Relaxed structures: GaAs0.75P0.25/In0.625Al0.125Ga0.25P on GaAs(001)

Each layer is strained to the substrate's lattice, and an alloy is one quasirandom cell.

Bulk In0.625Al0.125Ga0.25P, strained in its (001) plane (2 Al, 4 Ga, 10 In and 16 P atoms), relaxed in r2SCAN+rVV10:
32
Lattice="7.9917 0 0 0 7.9917 0 0 0 11.5769" pbc="T T T"
Al 4.029 0.003 0.79
In 7.947 0 0.779
Ga 4.022 3.994 0.78
Ga 7.953 3.993 0.767
P 1.99 3.996 2.002
P 2.1 0 2.108
P 5.988 3.999 2.171
P 5.878 0.003 2.283
In 2.029 2.035 3.568
Ga 5.957 2.038 3.568
In 2.033 5.957 3.569
Al 5.962 5.965 3.57
P 7.892 1.999 4.92
P 7.894 5.994 4.919
P 4.092 2.103 5.034
P 4.098 5.885 5.034
In 7.959 0 6.456
Ga 4.037 3.994 6.45
In 7.968 3.996 6.455
In 4.027 7.99 6.459
P 2.115 3.994 7.837
P 5.889 3.995 7.889
P 1.996 7.991 7.961
P 5.995 7.99 8.013
In 2.04 2.037 9.455
In 5.957 2.038 9.463
In 2.041 5.952 9.456
In 5.957 5.952 9.465
P 7.984 2.107 10.942
P 7.984 5.882 10.944
P 4.01 1.998 11.059
P 4.011 5.995 11.063

A superlattice of the two layers (4 Al, 18 As, 31 Ga, 13 In and 30 P atoms), relaxed in r2SCAN:
96
Lattice="7.9917 0 0 0 7.9917 0 0 0 34.0006" pbc="T T T"
Ga 4.039 0 0.633
Ga 7.947 7.98 0.641
Ga 4.075 3.996 0.694
Ga 7.91 4.007 0.687
As 2 4.004 2.033
As 2.004 7.983 2.019
P 5.989 4.006 2.095
As 5.986 7.984 2.092
Ga 1.998 1.998 3.44
Ga 5.992 2.045 3.429
Ga 5.951 5.949 3.468
Ga 2.045 5.993 3.479
As 4.006 2.004 4.848
As 7.979 2.004 4.849
P 4.01 5.985 4.85
As 7.982 5.988 4.847
Ga 4.035 4.039 6.232
Ga 4.044 7.946 6.221
Ga 7.949 3.999 6.267
Ga 7.941 7.989 6.256
As 2.003 4.003 7.622
P 5.986 4.004 7.612
As 2.002 7.985 7.616
P 5.987 7.984 7.608
Ga 5.987 1.995 8.938
Ga 5.995 5.997 8.949
Ga 2.001 2.002 9.027
Ga 1.995 5.99 9.037
As 4.018 1.998 10.401
As 7.967 2.004 10.413
As 4.018 5.995 10.402
As 7.968 5.989 10.414
Ga 4.003 0.001 11.816
Ga 4.046 3.996 11.815
Ga 7.983 7.986 11.828
Ga 7.939 4.004 11.856
As 2.022 4.004 13.21
P 5.967 4.006 13.201
As 2.005 7.985 13.246
As 5.985 7.987 13.238
Ga 2.019 2.018 14.641
Ga 5.974 2.062 14.566
Ga 5.934 5.935 14.603
Ga 2.063 5.975 14.676
As 7.961 2.087 15.977
As 7.962 5.906 15.973
P 4.033 5.989 16.047
As 4.031 1.999 16.051
Ga 4.03 4.038 17.429
Al 4.045 7.946 17.443
Ga 7.946 4 17.474
In 7.925 7.99 17.51
P 2.004 4.007 18.679
P 2.118 7.982 18.779
P 5.973 4.012 18.868
P 5.854 7.985 18.994
In 2.044 2.034 20.245
Ga 5.942 2.041 20.269
In 2.037 5.959 20.269
Al 5.956 5.964 20.288
P 7.898 1.999 21.607
P 7.897 5.994 21.629
P 4.086 2.103 21.748
P 4.093 5.886 21.754
In 4.025 0 23.184
In 7.96 0.006 23.17
Ga 4.034 3.993 23.172
In 7.97 3.99 23.166
P 2.114 3.992 24.566
P 5.89 3.993 24.613
P 1.994 0 24.692
P 5.996 0 24.741
In 2.045 2.039 26.195
In 5.955 2.039 26.202
In 5.956 5.95 26.201
In 2.045 5.95 26.194
P 7.986 2.114 27.682
P 7.986 5.873 27.683
P 4.011 1.996 27.815
P 4.012 5.995 27.818
Al 4.029 0.003 29.137
Ga 4.023 3.992 29.126
Ga 7.957 3.993 29.104
In 7.958 7.991 29.081
P 2.086 0.002 30.449
P 1.988 3.994 30.358
P 5.996 3.995 30.525
P 5.909 0.001 30.603
In 2.003 2.029 31.93
Ga 5.984 2.016 31.916
In 2.009 5.963 31.924
Al 5.98 5.979 31.907
P 7.884 5.982 33.329
P 4.1 2.023 33.357
P 7.885 2.009 33.351
P 4.103 5.968 33.355
